Relaxed crystal structures

BaPb4Cl10 (R-3m), relaxed in r2SCAN+rVV10:
{"group": "R-3m", "cell": {"a": 4.979, "c": 60.569}, "sites": [["Ba", "3a", 0, 0, 0], ["Pb", "6c", 0, 0, 0.1993], ["Pb", "6c", 0, 0, 0.4022], ["Cl", "6c", 0, 0, 0.0528], ["Cl", "6c", 0, 0, 0.1499], ["Cl", "6c", 0, 0, 0.2485], ["Cl", "6c", 0, 0, 0.3523], ["Cl", "6c", 0, 0, 0.4513]]}

Mg4ZnCl10 (R-3m), relaxed in r2SCAN+rVV10:
{"group": "R-3m", "cell": {"a": 3.605, "c": 87.484}, "sites": [["Zn", "3a", 0, 0, 0], ["Mg", "6c", 0, 0, 0.2002], ["Mg", "6c", 0, 0, 0.3996], ["Cl", "6c", 0, 0, 0.0505], ["Cl", "6c", 0, 0, 0.1489], ["Cl", "6c", 0, 0, 0.2514], ["Cl", "6c", 0, 0, 0.3486], ["Cl", "6c", 0, 0, 0.4508]]}

MgCd4Cl10 (R-3m), relaxed in r2SCAN+rVV10:
{"group": "R-3m", "cell": {"a": 3.789, "c": 87.572}, "sites": [["Mg", "3a", 0, 0, 0], ["Cd", "6c", 0, 0, 0.2003], ["Cd", "6c", 0, 0, 0.3992], ["Cl", "6c", 0, 0, 0.0492], ["Cl", "6c", 0, 0, 0.1497], ["Cl", "6c", 0, 0, 0.2508], ["Cl", "6c", 0, 0, 0.3482], ["Cl", "6c", 0, 0, 0.4498]]}

CdZn4Cl10 (R-3m), relaxed in r2SCAN+rVV10:
{"group": "R-3m", "cell": {"a": 3.585, "c": 87.548}, "sites": [["Cd", "3a", 0, 0, 0], ["Zn", "6c", 0, 0, 0.1995], ["Zn", "6c", 0, 0, 0.4015], ["Cl", "6c", 0, 0, 0.0528], ["Cl", "6c", 0, 0, 0.1492], ["Cl", "6c", 0, 0, 0.2499], ["Cl", "6c", 0, 0, 0.3512], ["Cl", "6c", 0, 0, 0.4518]]}

Mg4HgCl10 (R-3m), relaxed in r2SCAN+rVV10:
{"group": "R-3m", "cell": {"a": 3.67, "c": 88.017}, "sites": [["Hg", "3a", 0, 0, 0], ["Mg", "6c", 0, 0, 0.1996], ["Mg", "6c", 0, 0, 0.4013], ["Cl", "6c", 0, 0, 0.0526], ["Cl", "6c", 0, 0, 0.1491], ["Cl", "6c", 0, 0, 0.25], ["Cl", "6c", 0, 0, 0.3515], ["Cl", "6c", 0, 0, 0.4518]]}

CaCd4Cl10 (R-3m), relaxed in r2SCAN+rVV10:
{"group": "R-3m", "cell": {"a": 3.88, "c": 86.876}, "sites": [["Ca", "3a", 0, 0, 0], ["Cd", "6c", 0, 0, 0.1997], ["Cd", "6c", 0, 0, 0.4008], ["Cl", "6c", 0, 0, 0.0513], ["Cl", "6c", 0, 0, 0.1498], ["Cl", "6c", 0, 0, 0.2496], ["Cl", "6c", 0, 0, 0.3506], ["Cl", "6c", 0, 0, 0.4507]]}

MgZn4Cl10 (R-3m), relaxed in r2SCAN+rVV10:
{"group": "R-3m", "cell": {"a": 3.552, "c": 87.197}, "sites": [["Mg", "3a", 0, 0, 0], ["Zn", "6c", 0, 0, 0.1999], ["Zn", "6c", 0, 0, 0.4004], ["Cl", "6c", 0, 0, 0.0515], ["Cl", "6c", 0, 0, 0.149], ["Cl", "6c", 0, 0, 0.2507], ["Cl", "6c", 0, 0, 0.3493], ["Cl", "6c", 0, 0, 0.4513]]}

CdZn4Cl10 (C2/m), relaxed in r2SCAN+rVV10:
{"group": "C2/m", "cell": {"a": 19.12, "b": 3.72, "c": 10.333, "beta": 105.02}, "sites": [["Cd", "2a", 0, 0, 0], ["Zn", "4i", 0.7003, 0, 0.2316], ["Zn", "4i", 0.901, 0, 0.317], ["Cl", "4i", 0.6035, 0, 0.043], ["Cl", "4i", 0.7976, 0, 0.1458], ["Cl", "4i", 0.0031, 0, 0.2472], ["Cl", "4i", 0.1961, 0, 0.3548], ["Cl", "4i", 0.3993, 0, 0.4447]]}

CdZn4Cl10 (P42/n), relaxed in r2SCAN+rVV10:
{"group": "P4_2/n", "origin": 1, "cell": {"a": 8.334, "c": 10.601}, "sites": [["Cd", "2a", 0, 0, 0], ["Zn", "8g", 0.4105, 0.7984, -0.0044], ["Cl", "8g", 0.1052, 0.2185, 0.1354], ["Cl", "8g", 0.3062, 0.6082, 0.1267], ["Cl", "4e", 0, 0.5, 0.8779]]}
